LaScMn6Rh6P8 (P-6m2)

This crystal was built from ScMn3Rh3P4 (P-6m2; itself a constructed crystal) by replacing 50% of the Sc by La in an ordered pattern.

The geometry is from PBEsol (VASP, 500 eV cutoff) under symmetry constraints. Values from the machine-learned potential PET-OMat-S follow a separate relaxation.

Computing times, on virtual CPUs of a shared Intel Xeon server
Method | k-points | One run
PBEsol (VASP) | 6×6×5 | not given
r2SCAN (VASP) | 6×6×5 | not given
OFR2 (VASP) | 6×6×5 | not given
PET-OMat-S | n/a | under 1 s on 1 CPU
PBEsol+DMFT (w2dynamics) | 6×6×6 | 11 min on 16 CPUs
One run is the wall time to compute the 22-atom cell from scratch, at fixed geometry with those k-points, plus any analysis of its bands, orbitals and charges, which differs between methods. DMFT's k-points and times are for primitive cells, which can have fewer atoms, and one run covers its bands and all the iterations of its loop.

The formation energy's elemental references include antiferromagnetic fcc Mn and orthorhombic P. Bulk LaScMn6Rh6P8 was computed with parallel spins. At its relaxed geometry under PBEsol, one antiparallel start ends about 35 meV per magnetic atom higher, and no other order was tried.

Property | PBEsol | PET-OMat-S
Formation energy (eV/atom) | −0.879 | −0.807
Spin moment per atom (μB) | 0.21 | n/a
Volume per atom (Å³) | 12.95 | 13.74
Bulk modulus (GPa) | n/a | 131

It has no band gap in PBEsol, and the states at the Fermi level are mainly Mn d. r2SCAN in the program VASP disagrees on the spin moment per atom, giving 0.58 μB. Dynamical mean-field theory (PBEsol+DMFT in w2dynamics; U = 6 eV and J = 0.76 eV on Mn d; U = 4.5 eV and J = 0.67 eV on Rh d; a static U of 2 eV on P p; no 4f states) describes the paramagnet at 600 K. Such results depend on U and J, and some true Mott insulators stay metals. The paramagnet is a metal whose quasiparticles are damped, so its mass enhancement is rough. It has a mass enhancement of 2.0 and unscreened d moments of up to 0.9 μB.

At 0 K, PET-OMat-S finds no imaginary vibration at the zone centre. Its PBEsol energy of mixing from ScMn3Rh3P4 and LaMn3Rh3P4 in the P-6m2 structure is +3 meV/atom.

The crystal is hexagonal (P-6m2). Its primitive cell in extended XYZ format, in Å:
22
Lattice="6.7749 0 0 -3.3875 5.8673 0 0 0 7.1654" pbc="T T T"
P 0 3.912 0
P 0 3.912 3.583
P 4.756 1.166 1.82
P 4.756 1.166 5.346
P 2.019 1.166 1.82
P 2.019 1.166 5.346
P 3.387 3.536 1.82
P 3.387 3.536 5.346
La 0 0 0
Sc 0 0 3.583
Mn 2.081 2.71 0
Mn 2.109 2.694 3.583
Mn 4.694 2.71 0
Mn 4.666 2.694 3.583
Mn 3.387 0.447 0
Mn 3.387 0.479 3.583
Rh -1.38 4.708 1.846
Rh -1.38 4.708 5.319
Rh 1.38 4.708 1.846
Rh 1.38 4.708 5.319
Rh 0 2.318 1.846
Rh 0 2.318 5.319